Relaxed structures: Cmcm ZrSi(001) on R-3m PtCoO2(0001)

3 cells of ZrSi(001) on 8 of PtCoO2(0001), with [310] along [41-50]; the film is strained by −0.2% and −1.8% in the plane and +0.7% along its normal. The learned potential PET-MAD placed the film on the substrate, for up to three pairs of terminations. DFT then relaxed up to 6 Å on each side of the interface, with the rest of the substrate held and the rest of the film rigid, and the same atoms of each slab alone.

The interface (16 Co, 32 O, 16 Pt, 21 Si and 21 Zr atoms), relaxed in r2SCAN+rVV10:
106
Lattice="-1.4077 7.3145 0 -7.0384 -2.4382 0 0 0 38.4" pbc="T T F"
O -5.628 -1.626 7.518
O -7.036 0.813 7.518
O -4.221 0.813 7.518
O -1.405 0.813 7.518
O -5.628 3.251 7.518
O -2.813 3.251 7.518
O -4.221 5.689 7.518
O -1.405 5.689 7.518
Co -7.037 -0.814 8.388
Co -4.221 -0.814 8.388
Co -5.629 1.625 8.388
Co -2.814 1.625 8.388
Co -7.037 4.063 8.388
Co -4.221 4.063 8.388
Co -1.406 4.063 8.388
Co -2.814 6.501 8.388
O -5.629 -0.002 9.385
O -2.814 -0.002 9.385
O -7.037 2.436 9.385
O -4.221 2.436 9.385
O -1.406 2.436 9.385
O -8.444 4.874 9.385
O -5.629 4.874 9.385
O -2.814 4.874 9.385
Pt -5.631 -0.001 11.355
Pt -2.816 -0.001 11.355
Pt -7.039 2.437 11.355
Pt -4.223 2.437 11.355
Pt -1.408 2.437 11.355
Pt -5.631 4.875 11.355
Pt -2.816 4.875 11.355
Pt -1.408 7.313 11.355
O -5.628 -0.003 13.351
O -2.808 -0.009 13.356
O -7.041 2.441 13.355
O -4.222 2.441 13.357
O -1.413 2.437 13.355
O -5.62 4.873 13.356
O -2.815 4.875 13.364
O -1.411 7.31 13.357
Co -5.629 -1.633 14.312
Co -7.053 0.82 14.325
Co -4.217 0.813 14.312
Co -1.407 0.809 14.323
Co -5.628 3.251 14.322
Co -2.799 3.259 14.34
Co -4.216 5.684 14.334
Co -1.407 5.669 14.34
O -7.039 -0.817 15.263
O -4.211 -0.821 15.262
O -5.629 1.626 15.263
O -2.809 1.625 15.279
O -7.036 4.056 15.278
O -4.227 4.059 15.318
O -1.402 4.059 15.281
O -2.814 6.506 15.318
Pt -4.142 -0.86 17.375
Pt -6.86 -0.789 17.376
Pt -5.561 1.459 17.376
Pt -2.738 1.748 17.415
Pt -7.105 3.936 17.414
Pt -4.383 3.933 17.464
Pt -2.782 6.706 17.464
Pt -1.733 4.252 18.573
Si -5.353 -0.159 19.278
Si -3.476 2.845 19.405
Si -1.386 6.466 19.405
Zr -1.112 1.616 19.626
Zr -6.177 2.595 19.626
Zr -4.266 5.715 19.576
Si -6.6 0.561 21.433
Si -1.466 -0.278 21.502
Zr -3.826 1.115 21.512
Si -4.714 3.848 21.502
Zr -1.934 4.369 21.499
Zr -7.1 5.197 21.512
Si -5.302 -0.187 23.368
Zr -1.075 1.702 23.362
Zr -6.234 2.519 23.362
Si -3.408 3.058 23.377
Zr -4.361 5.769 23.401
Si -1.534 6.304 23.377
Si -1.462 -0.243 25.257
Si -6.623 0.57 25.257
Zr -3.804 1.118 25.256
Si -4.747 3.821 25.257
Zr -1.927 4.369 25.256
Zr -7.088 5.181 25.256
Si -5.299 -0.19 27.126
Zr -1.085 1.711 27.123
Zr -6.247 2.524 27.123
Si -3.422 3.061 27.126
Zr -4.37 5.774 27.123
Si -1.545 6.312 27.126
Si -1.449 -0.246 29.001
Si -6.611 0.567 29.001
Zr -3.804 1.112 29.028
Si -4.734 3.818 29.001
Zr -1.927 4.363 29.028
Zr -7.088 5.176 29.028
Zr -1.083 1.709 30.77
Zr -6.245 2.522 30.77
Zr -4.368 5.773 30.77
Si -5.414 -0.127 30.951
Si -3.537 3.124 30.951
Si -1.66 6.374 30.951

The strained slab of Cmcm ZrSi(001) alone (21 Si and 21 Zr atoms), relaxed in r2SCAN+rVV10:
42
Lattice="-1.4077 7.3145 0 -7.0384 -2.4382 0 0 0 25.6" pbc="T T F"
Si -5.352 -0.157 7.079
Si -3.475 3.094 7.079
Si -1.598 6.345 7.079
Zr -1.03 1.682 7.286
Zr -6.192 2.495 7.285
Zr -4.315 5.746 7.286
Si -1.41 -0.266 9.042
Si -6.572 0.547 9.042
Zr -3.772 1.098 9.028
Si -4.695 3.798 9.042
Zr -1.895 4.349 9.027
Zr -7.056 5.162 9.028
Si -5.263 -0.207 10.931
Zr -1.044 1.689 10.926
Zr -6.205 2.502 10.926
Si -3.386 3.044 10.931
Zr -4.329 5.753 10.926
Si -1.509 6.295 10.931
Si -1.422 -0.263 12.802
Si -6.584 0.549 12.802
Zr -3.764 1.097 12.801
Si -4.707 3.8 12.802
Zr -1.887 4.348 12.801
Zr -7.049 5.161 12.801
Si -5.26 -0.21 14.67
Zr -1.045 1.69 14.668
Zr -6.207 2.503 14.668
Si -3.382 3.041 14.67
Zr -4.33 5.754 14.668
Si -1.506 6.292 14.67
Si -1.41 -0.266 16.545
Si -6.571 0.546 16.545
Si -4.694 3.797 16.545
Zr -3.764 1.092 16.573
Zr -1.887 4.343 16.573
Zr -7.049 5.155 16.573
Zr -1.044 1.689 18.315
Zr -6.205 2.501 18.315
Zr -4.328 5.752 18.315
Si -5.375 -0.148 18.496
Si -3.498 3.103 18.496
Si -1.621 6.354 18.496
